Relaxed crystal structures

Cs3SbS4 (I-43m), relaxed in r2SCAN+rVV10:
{"group": "I-43m", "cell": {"a": 8.336}, "sites": [["Cs", "6b", 0, 0.5, 0.5], ["Sb", "2a", 0, 0, 0], ["S", "8c", 0.1634, 0.1634, 0.1634]]}

Cs3SbS4 (Cmc21), relaxed in r2SCAN+rVV10:
{"group": "Cmc2_1", "cell": {"a": 11.267, "b": 12.526, "c": 8.249}, "sites": [["Cs", "4a", 0, 0.3166, 0.461], ["Cs", "8b", 0.212, 0.9581, 0.9703], ["Sb", "4a", 0, 0.2404, -0.0325], ["S", "8b", 0.1706, 0.22, 0.1279], ["S", "4a", 0, 0.4119, 0.851], ["S", "4a", 0, 0.1113, 0.761]]}

CsSbS2 (Pbcn), relaxed in r2SCAN+rVV10:
{"group": "Pbcn", "cell": {"a": 8.299, "b": 9.954, "c": 6.816}, "sites": [["Cs", "4c", 0, 0.6459, 0.25], ["Sb", "4c", 0, 0.084, 0.25], ["S", "8d", 0.187, 0.9355, 0.0824]]}

FrSbS2 (P21/c), relaxed in r2SCAN+rVV10:
{"group": "P2_1/c", "cell": {"a": 9.204, "b": 10.702, "c": 6.815, "beta": 117.99}, "sites": [["Fr", "4e", 0.2476, 0.9085, 0.2445], ["Sb", "4e", 0.2549, 0.328, 0.2524], ["S", "4e", 0.4447, 0.1886, 0.2066], ["S", "4e", 0.0635, 0.1917, 0.3018]]}

Cs4Sb2S5 (C2), relaxed in r2SCAN+rVV10:
{"group": "C2", "cell": {"a": 14.167, "b": 7.097, "c": 9.801, "beta": 121.32}, "sites": [["Cs", "4c", 0.0835, 0.193, 0.3582], ["Cs", "4c", 0.8351, 0.7335, 0.2007], ["Sb", "4c", 0.1317, 0.6436, 0.185], ["S", "2a", 0, -0.1058, 0], ["S", "4c", 0.305, -0.2528, 0.2288], ["S", "4c", 0.1279, 0.7069, 0.42]]}

Cs4Sb2S5 (C2), relaxed in r2SCAN:
{"group": "C2", "cell": {"a": 14.373, "b": 7.208, "c": 9.963, "beta": 121.65}, "sites": [["Cs", "4c", 0.0845, 0.193, 0.3616], ["Cs", "4c", 0.8358, 0.7283, 0.2025], ["Sb", "4c", 0.1311, 0.6414, 0.1856], ["S", "2a", 0, 0.8856, 0], ["S", "4c", 0.3023, 0.7418, 0.227], ["S", "4c", 0.1282, 0.709, 0.417]]}

Fr4Sb2S5 (C2), relaxed in r2SCAN+rVV10:
{"group": "C2", "cell": {"a": 14.328, "b": 7.24, "c": 9.943, "beta": 121.43}, "sites": [["Fr", "4c", 0.0825, 0.193, 0.3549], ["Fr", "4c", 0.8324, 0.7336, 0.2002], ["Sb", "4c", 0.13, 0.6463, 0.1836], ["S", "2a", 0, 0.8921, 0], ["S", "4c", 0.3023, 0.7485, 0.2304], ["S", "4c", 0.1263, 0.7067, 0.4155]]}

Cs3SbS3 (Cmc21), relaxed in r2SCAN+rVV10:
{"group": "Cmc2_1", "cell": {"a": 12.524, "b": 10.981, "c": 8.04}, "sites": [["Cs", "4a", 0, 0.3494, 0.461], ["Cs", "8b", 0.1948, 0.974, 0.9377], ["Sb", "4a", 0, 0.2908, 0.9481], ["S", "8b", 0.1506, 0.2548, 0.1307], ["S", "4a", 0, 0.1268, 0.7466]]}

Cs2SbS2 (C2/m), relaxed in r2SCAN+rVV10:
{"group": "C2/m", "cell": {"a": 10.84, "b": 8.206, "c": 9.169, "beta": 98.28}, "sites": [["Cs", "4i", 0.6496, 0, 0.909], ["Cs", "4i", 0.7739, 0, 0.4586], ["Sb", "4i", -0.0182, 0, 0.1521], ["S", "8j", 0.1104, 0.2329, 0.2281]]}

Cs5SbS4 (Cm), relaxed in r2SCAN+rVV10:
{"group": "Cm", "cell": {"a": 18.828, "b": 7.29, "c": 9.129, "beta": 127.97}, "sites": [["Cs", "2a", 0, 0.5, 0.03], ["Cs", "2a", 0.1416, 0, 0.3711], ["Cs", "2a", 0.1263, 0, 0.7842], ["Cs", "2a", 0.8469, 0, -0.0332], ["Cs", "2a", 0.8552, 0, 0.4656], ["Sb", "2a", 0.0711, 0.5, 0.5459], ["S", "2a", 0.0059, 0, -0.0794], ["S", "4b", 0.9778, 0.2479, 0.3607], ["S", "2a", 0.1831, 0.5, 0.4914]]}

Cs5SbS4 (P1), relaxed in r2SCAN+rVV10:
{"group": "P1", "cell": {"a": 9.949, "b": 6.964, "c": 9.183, "alpha": 101.26, "beta": 130.54, "gamma": 65.9}, "sites": [["Cs", "1a", 0, 0.44, 0.03], ["Cs", "1a", 0.241, 0.8476, 0.4722], ["Cs", "1a", 0.3052, 0.8443, 0.9542], ["Cs", "1a", 0.6814, 0.1943, 1.0717], ["Cs", "1a", 0.6845, 0.034, 0.5439], ["Sb", "1a", 0.05, 0.5076, 0.56], ["S", "1a", 0.0023, -0.0727, 1.0118], ["S", "1a", 0.7846, 0.6821, 0.2368], ["S", "1a", -0.0354, 0.2424, 0.5804], ["S", "1a", 0.3132, 0.3184, 0.5551]]}

Fr4Sb2S5 (P2/c), relaxed in r2SCAN+rVV10:
{"group": "P2/c", "cell": {"a": 9.907, "b": 7.259, "c": 14.434, "beta": 122.29}, "sites": [["Fr", "4g", 0.3503, 0.2009, 0.3326], ["Fr", "4g", 0.2001, 0.7391, 0.0869], ["Sb", "4g", 0.1892, 0.6571, 0.3853], ["S", "2e", 0, 0.8949, 0.25], ["S", "4g", 0.2335, 0.7787, 0.5525], ["S", "4g", 0.4206, 0.7168, 0.3799]]}

Fr4Sb2S5 (P1), relaxed in r2SCAN+rVV10:
{"group": "P1", "cell": {"a": 6.81, "b": 7.813, "c": 9.774, "alpha": 92.11, "beta": 97.86, "gamma": 53.74}, "sites": [["Fr", "1a", 0.713, 0.682, 0.136], ["Fr", "1a", 0.3677, 0.3268, 1.0029], ["Fr", "1a", 0.6086, 0.7399, 0.5621], ["Fr", "1a", 0.333, 0.3913, 0.5876], ["Sb", "1a", -0.0061, 1.0114, 0.2935], ["Sb", "1a", 0.0635, 0.001, 0.799], ["S", "1a", -0.0656, 0.9844, 0.541], ["S", "1a", 0.2158, 0.1593, 0.3], ["S", "1a", 0.2963, 0.639, 0.2799], ["S", "1a", 0.8011, 0.3697, 0.8365], ["S", "1a", 0.8567, 0.8625, 0.8605]]}

Fr4Sb2S5 (Cm), relaxed in r2SCAN+rVV10:
{"group": "Cm", "cell": {"a": 10.994, "b": 7.651, "c": 9.886, "beta": 98.38}, "sites": [["Fr", "2a", 0.357, 0, 0.136], ["Fr", "2a", 0.6849, 0, 1.0042], ["Fr", "2a", 0.3841, 0, 0.5458], ["Fr", "2a", 0.7394, 0, 0.5832], ["Sb", "2a", 0.0109, 0, 0.3432], ["Sb", "2a", 0.0445, 0, 0.8479], ["S", "2a", 0.0866, 0, 0.6035], ["S", "4b", 0.1292, 0.2445, 0.2945], ["S", "4b", 0.9127, 0.2458, 0.851]]}
